Relaxed surfaces of AgCd2BS4 (Pmn21)

Miller indices refer to the conventional cell with roughly a = 7.8 Å, b = 6.6 Å, c = 6.4 Å. A slab's termination, or an adsorbate's site, needn't be the most stable one. Unless it was free, the lattice is the bulk crystal's, which may come from another functional.

A (010) slab (4 Ag, 4 B, 8 Cd and 16 S atoms), relaxed in r2SCAN:
32
Lattice="6.3976 0 0 0 7.8334 0 0 0 26.418" pbc="T T F"
S 6.018 3.917 7.019
S 5.157 0 7.896
Ag 3.726 3.917 7.985
B 3.447 0 8.441
Cd 6.385 2.109 8.609
Cd 6.385 5.724 8.609
S 2.592 1.618 8.71
S 2.592 6.216 8.71
S 5.771 2.29 11.117
S 5.771 5.543 11.117
Cd 3.264 1.961 11.202
Cd 3.264 5.873 11.202
S 1.915 3.917 11.991
B 6.371 3.917 11.991
Ag 6.381 0 12.184
S 2.502 0 12.601
S 5.701 3.917 13.817
Ag 3.182 3.917 14.234
B 3.172 0 14.427
S 5.113 0 14.427
Cd 0.066 1.956 15.216
Cd 0.066 5.877 15.216
S 2.572 1.626 15.301
S 2.572 6.207 15.301
S 5.791 2.299 17.708
S 5.791 5.534 17.708
Cd 3.186 1.807 17.809
Cd 3.186 6.026 17.809
B 0.248 3.917 17.977
Ag 0.527 0 18.433
S 1.958 3.917 18.522
S 2.819 0 19.399

A (100) slab (4 Ag, 4 B, 8 Cd and 16 S atoms), relaxed in r2SCAN with the first 11 atoms held:
32
Lattice="6.3976 0 0 0 6.5874 0 0 0 28.4456" pbc="T T F"
Cd 3.324 4.555 11.415
Cd 0.125 2.032 11.493
S 5.831 4.48 11.791
S 5.764 0.578 13.412
Ag 3.235 1.009 13.412
S 1.995 5.339 13.412
B 0.055 5.354 13.412
S 5.831 4.48 15.033
Cd 0.125 2.032 15.332
Cd 3.324 4.555 15.41
S 2.632 2.107 15.708
S 5.962 4.74 7.022
S 2.699 2.115 7.874
Cd 3.724 4.437 7.904
Cd 0.261 2.62 7.975
Ag 6.391 5.411 9.438
S 5.242 1.186 9.472
B 3.283 1.261 9.493
S 2.564 6.026 9.467
S 2.656 2.103 11.137
Ag 0.069 5.697 17.208
B 3.258 1.251 17.331
S 2.595 6.011 17.344
S 5.201 1.329 17.381
S 2.608 2.122 18.941
Cd 3.265 4.565 19.347
Cd 0.103 2.092 19.457
S 5.837 4.571 19.535
Ag 3.482 0.609 20.788
B 0.283 5.694 20.752
S 5.875 0.606 21.398
S 1.936 5.287 21.371

A (110) slab (6 Ag, 6 B, 12 Cd and 24 S atoms), relaxed in r2SCAN:
48
Lattice="6.3976 0 0 0 10.235 0 0 0 28.9158" pbc="T T F"
S 1.895 2.278 7.113
S 5.869 0.315 7.635
B 0.261 1.935 7.805
S 2.789 6.1 8.104
Cd 3.509 0.773 8.223
S 5.702 3.339 8.598
Cd 0.558 5.533 8.809
Ag 3.103 3.741 8.963
Ag 0.039 9.472 9.966
Cd 3.249 7.347 10.187
S 2.55 9.833 10.233
S 5.789 7.041 10.517
Cd 0.041 2.844 11.035
S 2.572 2.576 11.252
B 3.199 0.761 11.634
S 5.148 0.778 11.616
B 0.029 6.438 12.249
S 1.964 6.447 12.22
S 5.788 4.646 12.68
Cd 3.264 4.413 12.927
S 2.593 0.106 13.349
Cd 0.088 10.012 13.512
S 5.732 7.613 13.626
Ag 3.21 7.886 13.928
Ag 0.012 3.591 14.987
S 2.533 3.864 15.289
Cd 3.287 1.466 15.404
S 5.791 1.136 15.567
Cd 0.065 7.065 15.989
S 2.589 6.831 16.236
B 3.228 5.039 16.667
S 5.163 5.03 16.696
B 0 0.481 17.282
S 1.949 0.464 17.3
S 5.771 8.901 17.664
Cd 3.24 8.634 17.881
S 2.591 4.436 18.399
S 5.749 1.644 18.683
Cd 0.05 4.13 18.729
Ag 3.238 2.005 18.95
Ag 6.301 7.736 19.953
Cd 3.757 5.944 20.107
S 2.503 8.138 20.318
Cd 0.31 0.469 20.693
S 5.988 5.377 20.812
B 3.46 9.542 21.11
S 2.67 0.927 21.281
S 5.093 9.199 21.803

A (210) slab (8 Ag, 8 B, 16 Cd and 32 S atoms), relaxed in r2SCAN:
64
Lattice="6.3976 0 0 0 15.3276 0 0 0 26.2919" pbc="T T F"
S 2.796 14.643 7.026
S 1.882 10.725 7.398
S 2.665 3.653 7.536
S 2.745 6.728 7.717
Cd 0.584 14.382 7.915
Cd 0.335 6.915 8.039
B 0.252 10.702 8.113
Ag 0.407 2.972 8.183
Cd 3.17 1.351 8.411
S 5.683 12.245 8.41
S 5.245 5.034 8.585
B 3.249 5.09 8.637
S 5.748 9.16 8.587
Cd 3.174 9.036 8.726
Ag 3.086 12.753 8.659
S 5.696 0.929 9.064
S 2.644 4.982 10.496
S 1.949 0.908 10.718
Cd 0.119 4.706 10.79
B 0.021 0.939 10.867
Cd 0.027 12.53 10.881
Ag 0.003 8.777 11.163
S 2.518 9.191 11.181
S 2.557 12.327 11.153
S 5.753 2.519 11.771
Ag 3.223 2.821 11.821
S 5.803 14.742 11.907
Cd 3.253 6.915 12.018
B 3.187 10.762 12.103
S 5.131 10.777 12.13
Cd 3.274 14.622 12.103
S 5.763 6.62 12.345
S 2.564 10.709 13.947
Cd 0.075 2.707 14.189
S 1.932 6.552 14.162
B 6.386 6.568 14.189
Cd 0.054 10.414 14.273
S 2.604 2.588 14.384
Ag 0.024 14.508 14.471
S 2.555 14.81 14.521
S 5.756 5.002 15.139
S 5.717 8.139 15.111
Ag 3.202 8.552 15.129
B 3.22 1.063 15.425
Cd 3.225 4.799 15.41
Cd 3.318 12.624 15.502
S 5.148 1.094 15.574
S 5.843 12.347 15.796
S 2.497 1.072 17.228
Ag 6.284 4.577 17.633
Cd 6.373 8.293 17.566
S 2.549 8.169 17.705
B 0.051 12.239 17.655
S 2.046 12.296 17.707
Cd 6.369 0.651 17.881
S 2.485 5.084 17.882
Ag 3.606 14.357 18.109
B 3.451 6.628 18.179
Cd 3.534 10.414 18.253
Cd 3.783 2.948 18.377
S 5.944 10.601 18.575
S 5.863 13.676 18.756
S 5.08 6.605 18.894
S 5.995 2.686 19.266
